Relaxed structures: amorphous Zn72W15Ge13 oxide

A learned potential made each cell by melting and quenching, and DFT then relaxed it at 0 K.

A cell of the glass, with its volume free (Ge5O57W6Zn29), relaxed in r2SCAN+rVV10:
97
Lattice="10.9171 0 0 0 10.9171 0 0 0 10.9171" pbc="T T T"
O 10.327 1.596 0.137
Zn 7.375 3.916 0.303
Zn 10.32 8.999 0.327
O 10.451 7.035 0.5
O 8.254 8.674 0.746
W 3.394 0.727 0.786
Ge 4.211 3.588 0.852
O 7.517 5.712 0.995
O 0.098 4.522 1.22
W 1.018 6.221 1.204
Zn 3.613 8.333 1.381
Zn 6.23 1.442 1.542
O 5.588 7.954 1.486
Ge 0.102 0.98 1.609
O 1.74 7.952 1.665
O 1.836 1.309 1.756
O 7.564 2.718 1.831
Zn 5.843 5.955 1.824
O 3.763 10.243 1.791
O 10.614 10.214 1.755
O 4.155 4.954 1.935
O 4.381 2.204 1.993
W 7.032 8.895 2.033
O 6.723 10.618 2.245
O 1.282 5.771 3.001
Zn 0.82 9.165 3.017
O 10.528 1.894 3.052
Zn 0.286 3.932 3.112
Zn 7.65 3.932 3.308
O 6.234 5.221 3.61
O 3.988 7.762 3.584
O 7.557 8.203 3.583
O 2.034 3.118 3.777
Zn 4.4 4.232 3.804
O 10.436 8.101 3.903
O 1.372 10.759 3.937
O 9.482 4.389 4.015
Zn 8.99 1.504 4.174
W 1.56 1.527 4.52
Zn 0.654 6.763 4.534
Zn 6.985 6.636 4.638
O 7.6 2.654 4.908
O 3.535 5.5 5.101
Zn 9.446 9.041 5.177
O 4.823 3.111 5.324
W 3.882 7.215 5.251
O 8.915 10.909 5.259
O 2.123 8.044 5.445
O 0.221 2.005 5.647
O 2.886 1.25 5.671
Ge 9.463 4.868 5.702
O 5.607 7.471 5.794
Ge 6.233 2.256 5.924
O 0.16 5.564 5.942
O 5.967 0.503 5.996
O 8.119 5.948 6.026
O 0.087 9.638 6.566
Zn 10.224 0.507 6.741
Zn 3.503 3.031 6.712
O 8.334 8.724 6.835
Zn 7.529 10.496 6.779
Zn 4.339 0.104 6.965
Ge 1.545 8.795 6.997
O 9.464 3.771 7.099
O 3.56 7.31 7.369
Zn 0.455 3.12 7.544
Zn 7.415 7.155 7.487
O 6.358 2.787 7.628
O 2.272 4.123 7.624
Zn 1.306 5.777 7.576
O 2.803 9.843 7.644
O 8.635 0.738 8.015
O 0.846 7.535 8.004
O 3.793 1.634 8.102
Zn 9.858 8.441 8.148
O 5.428 9.684 8.109
O 0.453 1.342 8.239
Zn 8.188 2.574 8.188
Zn 2.158 0.629 8.566
W 4.591 8.19 8.632
Zn 9.403 5.094 8.687
O 5.96 7.07 8.809
O 8.826 6.85 8.903
Zn 5.195 2.269 9.234
O 0.263 4.434 9.155
Zn 9.985 0.529 9.454
O 10.374 9.621 9.526
Zn 2.126 4.151 9.634
O 8.576 3.645 9.76
O 3.85 8.297 10.236
O 2.444 0.056 10.382
O 5.501 3.715 10.568
Zn 10.298 3.483 10.708
O 5.06 0.937 10.812
O 2.924 2.887 10.797
Zn 8.483 6.802 10.777
O 2.214 5.754 10.884

A cell of the glass, with its volume free (Ge5O57W6Zn29), relaxed in r2SCAN+rVV10:
97
Lattice="10.5732 0 0 0 10.5732 0 0 0 10.5732" pbc="T T T"
O 9.415 9.84 0.062
O 2.581 2.901 0.236
O 6.746 9.641 0.207
Zn 6.56 3.44 0.494
O 0.031 3.927 0.526
O 4.492 0.784 0.727
O 7.245 1.597 0.685
O 4.228 5.952 0.841
O 1.598 6.739 0.766
O 3.833 8.553 1.029
Zn 3.362 4.354 1.357
O 0.368 1.518 1.49
Ge 8.098 6.23 1.459
O 7.355 4.667 1.637
O 4.928 3.177 1.666
O 0.995 9.269 1.902
Zn 5.027 7.136 2.074
O 6.969 7.448 2.122
Zn 6.983 9.458 2.168
W 4.828 1.461 2.416
Zn 10.548 4.261 2.388
O 9.62 6.119 2.369
Zn 2.861 9.393 2.403
Zn 10.216 10.539 2.372
Zn 0.711 7.361 2.493
O 2.014 4.25 2.775
O 8.44 10.403 2.893
O 3.22 1.525 3.099
O 5.372 10.297 3.104
O 9.136 2.996 3.17
Zn 7.226 3.72 3.321
O 6.156 2.183 3.594
O 4.63 7.919 3.763
O 1.88 6.584 3.983
O 10.045 8.102 4.149
Zn 9.072 6.055 4.342
O 2.921 9.652 4.282
O 0.391 1.228 4.386
O 4.184 5.008 4.44
O 0.02 4.487 4.537
W 2.424 4.777 4.505
O 7.433 5.09 4.605
Zn 8.502 10.176 4.695
Zn 2.377 0.944 4.815
W 9.864 2.579 4.788
W 4.871 9.185 5.046
Zn 5.829 5.833 5.205
Zn 2.298 8.003 5.183
Zn 6.441 1.456 5.338
O 2.273 3.108 5.297
O 8.409 1.699 5.388
O 4.525 0.705 5.54
O 6.601 9.962 5.501
O 5.801 7.648 5.846
Ge 10.079 8.178 5.887
O 2.083 5.496 6.342
O 9.354 6.602 6.271
O 9.19 9.6 6.377
O 3.784 8.858 6.503
O 10.211 3.17 6.581
Zn 0.138 5.141 6.642
O 1.085 8.344 6.662
O 2.312 0.811 6.821
O 5.823 2.394 6.944
Ge 4.135 1.426 7.133
Zn 1.509 2.54 7.21
O 5.297 5.231 7.232
Zn 7.451 9.373 7.24
Zn 3.376 4.836 7.72
Zn 5.375 7.262 7.696
O 3.421 2.903 7.9
Ge 6.193 3.841 7.913
O 7.868 4.335 8.097
Zn 1.408 7.125 8.137
O 7.288 7.726 8.141
Zn 2.479 9.925 8.084
Zn 8.585 6.3 8.315
Zn 9.385 3.227 8.435
O 7.453 0.305 8.504
O 10.481 5.907 8.5
O 4.296 0.412 8.609
O 0.749 3.225 8.832
O 2.691 5.949 9.115
O 4.78 7.809 9.428
O 2.092 8.54 9.377
O 5.553 3.429 9.488
O 1.389 0.643 9.696
O 9.428 1.758 9.718
Zn 4.084 2.117 9.81
Zn 6.811 7.867 10.021
W 8.132 0.465 10.146
Zn 0.789 5.409 10.154
Zn 4.788 9.736 10.199
O 8.239 6.601 10.353
Ge 3.204 7.177 10.443
W 0.888 2.235 10.502
Zn 0.815 9.453 10.538

A cell of the glass, with its volume free (Ge5O57W6Zn29), relaxed in r2SCAN+rVV10:
97
Lattice="10.6875 0 0 0 10.6875 0 0 0 10.6875" pbc="T T T"
W 0.475 0.463 0.101
Zn 2.667 2.605 0.121
O 3.97 6.025 0.053
Zn 9.915 5.717 0.242
Ge 5.765 1.922 0.347
O 8.466 7.067 0.383
Zn 7.811 10.416 0.516
O 0.308 2.284 0.638
Zn 8.991 2.677 0.805
O 4.31 2.276 1.248
O 7.08 2.565 1.368
O 2.181 4.127 1.392
Zn 4.778 7.141 1.456
O 0.225 10.018 1.472
O 2.767 7.932 1.57
O 9.759 4.586 1.888
O 0.025 7.198 2.137
Zn 0.698 3.278 2.279
Zn 6.425 4.05 2.251
Zn 8.975 8.091 2.325
O 8.102 9.78 2.274
O 5.186 0.158 2.455
O 2.273 1.089 2.546
O 5.253 5.415 2.464
Zn 3.551 4.545 2.604
W 1.658 7.507 2.842
O 9.276 1.867 2.864
Zn 9.857 10.67 3.033
W 3.906 1.242 3.115
O 7.885 6.656 3.052
O 5.17 8.064 3.194
Zn 6.435 9.548 3.219
Ge 9.052 5.39 3.294
O 2.292 5.964 3.557
O 4.228 2.963 3.726
O 7.826 4.144 3.791
Zn 6.055 6.443 4.02
Ge 8.406 2.515 4.229
O 1.071 3.328 4.157
O 1.914 8.681 4.19
O 9.917 8.947 4.232
Zn 3.883 9.002 4.489
O 0.302 0.483 4.63
O 10.083 5.758 4.647
O 3.81 0.309 4.732
O 6.905 1.864 4.85
Zn 1.173 5.058 5.068
O 6.649 9.632 5.225
Ge 0.531 2.089 5.295
Zn 5.4 3.282 5.266
O 5.395 5.189 5.385
O 9.517 2.625 5.605
W 0.021 9.463 5.821
O 7.353 6.983 5.898
O 4.581 7.91 5.933
Zn 7.463 0.435 6.089
Zn 9.232 6.596 6.239
Ge 6.252 8.322 6.324
Zn 3.917 6.123 6.437
O 1.567 10.027 6.548
Zn 3.292 0.937 6.564
O 1.666 2.154 6.601
O 2.158 5.387 6.656
O 10.684 7.808 6.682
O 9.336 10.295 6.671
O 4.422 2.659 6.805
Zn 6.527 5.493 7.044
O 10.054 5.047 7.339
Zn 2.695 3.601 7.447
O 7.425 3.757 7.402
O 7.104 0.802 7.909
Zn 5.955 2.348 7.897
Zn 1.202 6.656 8.025
O 3.836 0.046 8.147
O 4.973 5.833 8.114
O 6.3 8.614 8.052
O 9.829 2.251 8.189
W 9.07 3.825 8.198
O 7.897 6.426 8.459
O 2.625 7.877 8.482
Zn 2.226 9.718 8.461
Zn 9.021 0.349 8.558
Zn 5.59 10.382 8.687
Zn 4.234 7.32 9.232
O 0.315 10.293 9.182
O 2.81 3.813 9.324
O 8.341 9.274 9.542
Zn 4.627 4.589 9.579
O 5.748 3.041 9.683
W 7.505 7.693 9.666
O 0.609 6.087 9.764
O 8.888 4.148 9.968
O 6.099 0.298 10.513
O 9.159 0.915 10.517
Zn 2.146 5.383 10.54
O 5.877 7.846 10.488
O 2.236 0.717 10.563

A cell of the glass, with its volume free (Ge6O59W6Zn29), relaxed in r2SCAN+rVV10:
100
Lattice="10.8574 0 0 0 10.8574 0 0 0 10.8574" pbc="T T T"
Zn 7.183 10.524 0.367
O 1.731 7.71 0.583
O 2.658 0.15 0.698
O 0.028 0.278 0.8
O 7.839 1.416 0.78
Zn 4.394 0.963 0.941
O 3.745 5.123 0.95
Zn 4.018 7.191 0.88
Zn 5.77 4.861 1.186
W 0.091 7.598 1.337
Ge 7.322 7.834 1.31
O 2.511 2.709 1.441
Zn 10.105 4.247 1.468
O 5.905 6.783 1.461
W 1.415 1.204 1.636
Zn 9.338 0.984 1.841
O 0.304 5.864 1.913
O 8.689 6.91 1.951
O 10.817 2.461 2.051
O 7.144 9.382 2.124
Zn 7.056 2.236 2.324
O 5.148 1.505 2.59
O 3.442 8.006 2.581
O 0.188 8.766 2.634
O 6.725 4.102 2.654
O 1.6 0.468 3.195
Zn 8.004 5.538 3.259
O 8.211 0.943 3.447
O 9.595 4.416 3.43
O 4.117 5.479 3.729
Zn 7.579 9.936 3.904
Zn 10.687 2.904 4.063
Zn 0.114 5.7 4.081
W 3.348 7.03 4.052
Ge 4.952 1.276 4.312
Zn 5.662 4.414 4.294
Zn 0.421 10.209 4.394
O 1.645 6.819 4.479
O 9.548 9.455 4.753
O 1.113 4.119 4.938
O 5.861 10.688 4.863
O 10.726 1.271 5.033
O 6.91 5.736 5.005
O 3.442 0.833 5.086
O 5.373 2.753 5.143
Zn 8.771 1.374 5.224
O 4.333 7.968 5.279
O 9.684 6.512 5.48
O 7.305 8.527 5.48
O 1.841 9.443 5.544
Zn 3.82 9.829 5.468
Ge 9.003 8.176 5.789
O 8.212 3.063 5.895
Zn 8.419 4.912 6.007
Zn 6.059 7.193 6.04
O 3.452 4.83 6.445
Ge 1.828 4.107 6.519
Zn 6.486 10.476 6.721
Zn 0.475 1.416 6.821
Zn 6.568 2.656 6.766
O 8.245 0.461 6.909
Zn 3.664 1.445 6.994
O 2.074 2.474 7.185
O 0.096 10.355 7.217
Zn 10.559 6.48 7.417
W 1.579 9.379 7.426
O 9.256 7.985 7.549
O 5.423 1.237 7.645
O 0.669 4.837 7.64
O 1.304 7.636 7.59
O 3.368 10.118 7.559
O 5.096 6.756 7.667
Ge 4.518 5.135 7.826
O 5.963 4.15 7.964
O 8.744 4.897 8
O 6.31 9.179 8.102
Ge 8.788 1.179 8.418
O 10.347 1.978 8.422
Zn 8.152 8.891 8.81
O 7.663 2.461 8.857
Zn 10.616 3.796 9.021
Zn 4.782 10.052 8.99
O 3.432 4.913 9.204
Zn 5.799 7.611 9.319
O 1.417 9.838 9.289
Zn 5.779 2.021 9.516
W 7.68 4.461 9.475
O 8.814 10.646 9.51
O 7.023 6.083 9.742
O 3.826 2.461 10.147
Zn 10.554 10.031 10.084
O 4.234 8.377 10.217
O 5.489 0.286 10.411
O 1.151 3.982 10.422
O 7.253 8.57 10.547
O 6.327 3.711 10.583
O 9.169 4.304 10.57
W 2.919 3.909 10.71
Zn 2.604 9.274 10.655
O 10.01 8.249 10.783

A cell of the glass, with its volume free (Ge5O57W6Zn29), relaxed in r2SCAN+rVV10:
97
Lattice="10.5917 0 0 0 10.5917 0 0 0 10.5917" pbc="T T T"
Zn 10.475 8.559 0.047
Zn 7.256 5.117 0.076
O 5.564 4.037 0.21
O 7.997 3.105 0.634
Zn 2.541 7.749 0.572
O 4.86 1.013 0.898
O 8.84 5.781 0.966
O 3.541 6.079 1.112
O 0.674 7.205 1.325
Zn 0.118 1.209 1.459
O 10.176 9.838 1.514
O 7.366 10.266 1.493
O 0.682 4.404 1.746
O 2.917 9.307 1.814
Zn 3.202 0.696 1.973
W 10.285 5.858 1.984
Ge 8.099 2.765 2.357
O 6.23 5.431 2.509
O 8.447 7.937 2.45
Zn 5.974 0.551 2.595
O 1.611 1.588 2.644
O 9.149 1.382 2.68
O 4.907 7.76 2.709
W 8.727 9.642 2.671
O 3.724 4.213 2.922
O 6.535 2.431 3.035
Zn 1.908 3.503 2.98
W 4.581 5.91 3.071
O 8.819 4.115 3.289
Ge 3.195 8.538 3.405
O 2.689 6.816 3.496
O 4.289 0.924 3.611
Zn 4.781 2.807 3.725
Zn 7.746 5.674 3.731
O 10.14 6.288 3.745
O 7.158 10.157 3.953
Zn 6.185 8.459 4.234
O 1.758 9.365 4.21
Zn 0.932 0.683 4.253
O 9.599 9.638 4.32
O 1.281 4.066 4.724
Zn 9.999 3.5 4.791
O 4.886 5.98 4.801
Zn 1.377 6.127 4.865
O 7.474 7.14 4.888
O 4.309 8.832 4.863
Zn 9.367 7.686 5.151
Zn 4.066 0.126 5.333
Zn 8.374 0.601 5.308
O 10.116 1.625 5.307
O 4.333 3.205 5.635
O 0.563 7.658 5.87
O 2.104 0.402 6.039
Ge 1.466 9.192 6.045
O 7.205 2.081 6.133
O 9.348 4.896 6.091
Zn 2.489 3.948 6.325
Zn 3.993 7.164 6.261
O 2.561 5.851 6.441
O 6.507 4.692 6.594
W 5.819 3.059 6.725
Zn 7.128 6.555 6.777
O 4.991 0.868 6.851
O 8.055 10.068 6.912
Zn 0.435 1.484 7.018
O 2.733 8.567 7.129
O 8.874 7.395 7.254
O 0.189 9.892 7.299
O 5.528 7.448 7.415
Zn 3.313 1.287 7.633
O 1.919 2.645 7.65
Ge 9.222 9.045 7.728
Zn 6.507 0.183 7.792
W 9.506 4.625 7.859
O 9.646 2.829 8.011
Zn 1.782 6.662 8.049
O 5.274 2.951 8.427
O 0.4 5.31 8.528
O 8.087 5.073 8.832
Zn 2.222 9.442 8.82
O 3.558 5.76 8.86
Ge 5.343 7.757 9.133
O 7.298 1.196 9.345
O 6.099 9.385 9.265
O 2.861 0.543 9.376
O 1.29 7.934 9.511
O 9.099 9.16 9.476
Zn 1.753 2.318 9.624
Zn 8.952 2.081 9.775
O 3.852 8.431 9.822
O 5.806 6.412 10.131
O 0.126 1.621 10.244
Zn 7.629 10.076 10.256
Zn 4.46 10.243 10.261
Zn 5.985 2.21 10.368
W 4.043 4.954 10.36
O 2.891 3.599 10.487
